Relaxed structures from a DFT study of atomic H adsorbed on chlorinated monoclinic HfO2(-111), with 2.3 terminal Cl and 6.9 bridging Cl per nm²

They can include metastable forms and reference structures, such as a clean host or a free molecule. Learned potentials proposed many of the starting structures, and made any amorphous part.

A slab (Cl24HHf36O60, net moment 1 μB), relaxed in r2SCAN+rVV10 with the first 42 atoms held:
121
Lattice="11.8704 0 0 -4.9449 11.0328 0 0 0 28" pbc="T T F"
Cl 4.511 2.11 5
Cl -1.092 5.788 5.001
Cl 5.171 9.465 5
Cl -0.351 2.509 5.469
Cl 5.913 6.187 5.468
Cl 0.31 9.863 5.469
Cl 7.944 3.608 5.684
Cl 2.34 7.286 5.684
Cl -3.265 10.963 5.684
Cl 7.888 0.628 5.99
Cl 2.283 4.305 5.99
Cl -3.322 7.982 5.99
O 10.39 0.469 7.192
Hf 9.594 2.335 7.177
O 4.785 4.146 7.191
Hf 3.989 6.012 7.177
O -0.821 7.824 7.192
Hf -1.616 9.69 7.177
Hf 3.752 2.41 7.281
Hf -1.853 6.087 7.281
Hf 4.412 9.765 7.281
O 4.139 0.48 7.472
O -1.466 4.158 7.473
O 4.799 7.835 7.473
Hf 6.124 0.074 7.667
Hf 0.519 3.752 7.667
Hf 6.784 7.429 7.666
O 1.78 2.051 7.759
O 8.045 5.729 7.76
O 2.44 9.406 7.759
Hf 0.452 0.42 7.875
Hf 6.717 4.098 7.874
Hf 1.112 7.775 7.874
O 5.896 2.092 8.122
O 0.29 5.77 8.122
O 6.556 9.447 8.122
O -0.585 2.196 8.509
O 5.681 5.873 8.509
O 0.076 9.551 8.509
O 8.383 2.891 8.671
O 2.777 6.569 8.671
O -2.828 10.246 8.671
O 3.763 2.918 9.398
O -1.842 6.595 9.371
O 4.411 10.28 9.391
O 1.025 3.86 9.742
O 7.271 7.55 9.736
O 6.625 0.195 9.759
O 0.232 0.286 9.981
O 6.493 3.964 9.984
O 0.889 7.646 9.989
Hf 5.439 2.041 10.292
Hf -0.141 5.686 10.264
Hf 6.077 9.396 10.278
O 4.201 0.401 10.463
O -1.402 4.091 10.454
O 4.848 7.765 10.476
Hf -0.267 2.303 10.626
Hf 5.981 5.988 10.622
Hf 0.394 9.668 10.629
Hf 8.533 3.483 10.668
Hf 2.912 7.144 10.69
Hf -2.672 10.828 10.659
O 9.669 1.7 10.814
O 4.068 5.364 10.824
O -1.538 9.036 10.846
Hf -2.815 7.42 10.924
Hf 8.429 0.081 10.993
Hf 2.821 3.747 11.001
O 1.79 1.791 11.278
O 8.011 5.504 11.278
O 2.418 9.184 11.311
O 7.259 1.931 11.532
O 1.629 5.584 11.495
O -3.981 9.269 11.5
O -1.136 6.534 11.84
O 4.499 2.844 11.895
O 5.172 10.229 11.882
O -0.117 2.807 12.614
O 6.127 6.556 12.651
O 0.513 10.218 12.672
O 8.892 3.651 12.766
O 3.192 7.239 12.774
O -2.34 10.885 12.771
O 2.342 3.652 13.147
O -3.23 7.351 13.081
O 7.989 0.023 13.161
Hf 1.554 1.671 13.383
Hf 7.788 5.36 13.414
Hf 2.224 9.033 13.422
O 6.484 3.734 13.521
O 0.854 7.445 13.503
Hf -3.484 9.354 13.53
O 0.238 0.037 13.562
Hf 7.791 2.054 13.598
Hf 1.992 5.683 13.636
O 9.771 1.661 13.816
O 4.044 5.271 13.809
Hf -1.103 6.951 13.815
Hf 4.488 3.36 13.997
O -1.537 8.912 14.023
Hf 5.174 10.752 13.992
O 3.461 1.595 14.133
Hf -1.273 3.548 14.134
Hf 4.86 7.082 14.129
O 4.151 8.983 14.091
Hf -0.692 10.764 14.173
O -2.237 5.377 14.299
Cl 6.005 1.449 15.248
Cl 6.688 8.776 15.248
Cl 0.307 5.325 15.545
Cl 0.402 2.263 15.577
Cl 6.535 5.808 15.613
Cl 0.996 9.507 15.644
Cl 8.64 3.223 15.829
Cl 2.995 6.946 15.841
Cl -2.546 10.627 15.991
Cl 3.788 3.637 16.303
Cl 4.526 11 16.304
Cl -1.999 7.389 16.628
H -2.175 8.699 16.558

A slab (Cl24HHf36O60, net moment 1 μB), relaxed in r2SCAN+rVV10 with the first 42 atoms held:
121
Lattice="11.8704 0 0 -4.9449 11.0328 0 0 0 28" pbc="T T F"
Cl 4.511 2.11 5
Cl -1.092 5.788 5.001
Cl 5.171 9.465 5
Cl -0.351 2.509 5.469
Cl 5.913 6.187 5.468
Cl 0.31 9.863 5.469
Cl 7.944 3.608 5.684
Cl 2.34 7.286 5.684
Cl -3.265 10.963 5.684
Cl 7.888 0.628 5.99
Cl 2.283 4.305 5.99
Cl -3.322 7.982 5.99
O 10.39 0.469 7.192
Hf 9.594 2.335 7.177
O 4.785 4.146 7.191
Hf 3.989 6.012 7.177
O -0.821 7.824 7.192
Hf -1.616 9.69 7.177
Hf 3.752 2.41 7.281
Hf -1.853 6.087 7.281
Hf 4.412 9.765 7.281
O 4.139 0.48 7.472
O -1.466 4.158 7.473
O 4.799 7.835 7.473
Hf 6.124 0.074 7.667
Hf 0.519 3.752 7.667
Hf 6.784 7.429 7.666
O 1.78 2.051 7.759
O 8.045 5.729 7.76
O 2.44 9.406 7.759
Hf 0.452 0.42 7.875
Hf 6.717 4.098 7.874
Hf 1.112 7.775 7.874
O 5.896 2.092 8.122
O 0.29 5.77 8.122
O 6.556 9.447 8.122
O -0.585 2.196 8.509
O 5.681 5.873 8.509
O 0.076 9.551 8.509
O 8.383 2.891 8.671
O 2.777 6.569 8.671
O -2.828 10.246 8.671
O 3.758 2.916 9.386
O -1.848 6.603 9.39
O 4.425 10.273 9.394
O 6.627 0.184 9.745
O 1.007 3.871 9.738
O 7.29 7.558 9.758
O 0.227 0.284 9.978
O 6.489 3.964 9.993
O 0.891 7.634 9.986
Hf 5.445 2.014 10.285
Hf -0.175 5.712 10.282
Hf 6.099 9.396 10.29
O 4.203 0.404 10.455
O -1.422 4.087 10.467
O 4.858 7.758 10.452
Hf -0.296 2.312 10.603
Hf 5.999 5.995 10.621
Hf 0.402 9.654 10.625
Hf 8.514 3.468 10.683
Hf 2.93 7.141 10.664
Hf -2.672 10.837 10.666
O 9.664 1.687 10.82
O 4.075 5.351 10.827
O -1.538 9.057 10.819
Hf 8.422 0.06 10.995
Hf 2.802 3.741 10.955
Hf -2.777 7.433 10.988
O 1.721 1.825 11.273
O 8.027 5.502 11.298
O 2.452 9.149 11.27
O 7.228 1.904 11.503
O 1.633 5.568 11.521
O -3.938 9.304 11.535
O 4.434 2.81 11.888
O -1.102 6.535 11.878
O 5.165 10.208 11.888
O -0.166 2.865 12.648
O 6.154 6.585 12.639
O 0.562 10.148 12.621
O 3.256 7.227 12.749
O 2.652 0.034 12.797
O 8.793 3.564 12.77
O 2.372 3.642 13.139
O 3.005 11.002 13.143
O -3.219 7.383 13.156
Hf 1.453 1.694 13.374
Hf 7.82 5.367 13.407
Hf 2.22 8.998 13.389
O 0.215 0.059 13.504
O 6.456 3.756 13.513
O 0.891 7.37 13.528
Hf 7.614 1.993 13.612
Hf 2.147 5.669 13.58
Hf -3.409 9.413 13.595
O 9.646 1.599 13.811
O 4.148 5.263 13.804
O -1.433 9.003 13.769
Hf 4.523 3.328 13.913
Hf -1.087 7.058 13.98
Hf 5.145 10.719 13.994
Hf -1.424 3.419 14.142
O -2.139 5.309 14.089
Hf 4.927 7.107 14.136
O 4.141 8.964 14.101
Hf -0.586 10.841 14.147
O 3.274 1.663 14.511
Cl 0.379 5.083 15.238
Cl 6.672 8.821 15.237
Cl 5.958 1.532 15.483
H 3.174 1.985 15.452
Cl 0.263 2.112 15.609
Cl 6.592 5.847 15.613
Cl 1.038 9.539 15.589
Cl 8.587 3.263 15.842
Cl 2.995 6.917 15.802
Cl -2.551 10.478 15.864
Cl 3.693 3.714 16.294
Cl -1.749 7.31 16.286
Cl 4.436 10.982 16.296

A slab (Cl24HHf36O60, net moment 1 μB), relaxed in r2SCAN+rVV10 with the first 42 atoms held:
121
Lattice="11.8704 0 0 -4.9449 11.0328 0 0 0 28" pbc="T T F"
Cl 4.511 2.11 5
Cl -1.092 5.788 5.001
Cl 5.171 9.465 5
Cl -0.351 2.509 5.469
Cl 5.913 6.187 5.468
Cl 0.31 9.863 5.469
Cl 7.944 3.608 5.684
Cl 2.34 7.286 5.684
Cl -3.265 10.963 5.684
Cl 7.888 0.628 5.99
Cl 2.283 4.305 5.99
Cl -3.322 7.982 5.99
O 10.39 0.469 7.192
Hf 9.594 2.335 7.177
O 4.785 4.146 7.191
Hf 3.989 6.012 7.177
O -0.821 7.824 7.192
Hf -1.616 9.69 7.177
Hf 3.752 2.41 7.281
Hf -1.853 6.087 7.281
Hf 4.412 9.765 7.281
O 4.139 0.48 7.472
O -1.466 4.158 7.473
O 4.799 7.835 7.473
Hf 6.124 0.074 7.667
Hf 0.519 3.752 7.667
Hf 6.784 7.429 7.666
O 1.78 2.051 7.759
O 8.045 5.729 7.76
O 2.44 9.406 7.759
Hf 0.452 0.42 7.875
Hf 6.717 4.098 7.874
Hf 1.112 7.775 7.874
O 5.896 2.092 8.122
O 0.29 5.77 8.122
O 6.556 9.447 8.122
O -0.585 2.196 8.509
O 5.681 5.873 8.509
O 0.076 9.551 8.509
O 8.383 2.891 8.671
O 2.777 6.569 8.671
O -2.828 10.246 8.671
O 3.752 2.928 9.39
O -1.845 6.593 9.399
O 4.422 10.273 9.369
O 6.608 0.195 9.736
O 7.291 7.534 9.742
O 1.019 3.875 9.759
O 0.228 0.289 9.989
O 6.498 3.964 9.982
O 0.888 7.642 9.982
Hf 5.421 2.042 10.282
Hf -0.169 5.72 10.291
Hf 6.126 9.361 10.256
O 4.186 0.411 10.475
O -1.405 4.079 10.469
O 4.865 7.767 10.454
Hf -0.268 2.315 10.63
Hf 6.002 5.979 10.632
Hf 0.372 9.665 10.62
Hf 8.534 3.47 10.667
Hf 2.93 7.162 10.665
Hf -2.694 10.822 10.689
O 9.674 1.677 10.842
O 4.064 5.379 10.818
O -1.541 9.043 10.822
Hf 8.388 0.073 10.919
Hf 2.823 3.759 10.989
Hf -2.786 7.422 11.006
O 1.756 1.83 11.308
O 8.058 5.465 11.291
O 2.405 9.182 11.275
O 7.228 1.914 11.505
O 1.655 5.614 11.532
O -3.977 9.259 11.497
O 5.125 10.206 11.828
O 4.505 2.872 11.881
O -1.098 6.537 11.891
O 6.151 6.481 12.619
O 0.52 10.232 12.65
O -0.154 2.855 12.676
O 8.875 3.514 12.772
O 3.291 7.336 12.768
O -2.412 10.916 12.773
O 7.983 0 13.076
O 2.38 3.706 13.157
O -3.263 7.328 13.153
Hf 1.557 1.681 13.417
Hf 7.825 5.335 13.402
Hf 2.182 9.045 13.404
O 0.199 0.086 13.49
O 6.493 3.715 13.548
O 0.886 7.414 13.524
Hf 7.737 1.999 13.566
Hf 2.186 5.734 13.594
Hf -3.609 9.357 13.638
O 4.162 5.346 13.824
O -1.559 8.95 13.808
Hf 5.168 10.62 13.782
O 9.689 1.532 14.044
Hf 4.51 3.399 13.987
Hf -1.109 7.04 13.994
O 3.477 1.634 14.09
O -2.116 5.274 14.099
Hf 4.994 7.232 14.13
Hf -0.75 10.769 14.123
Hf -1.355 3.4 14.186
O 4.018 9.066 14.315
Cl 5.996 1.409 15.239
Cl 0.412 5.128 15.255
Cl 6.663 5.975 15.579
Cl 6.556 9.052 15.557
Cl 0.924 9.474 15.614
Cl 0.336 2.145 15.65
Cl -2.6 10.619 15.846
Cl 8.573 3.289 15.873
Cl 3.059 6.91 15.857
Cl 3.872 3.649 16.303
Cl -1.829 7.304 16.298
Cl 9.016 0.017 16.729
H 3.744 9.807 16.815
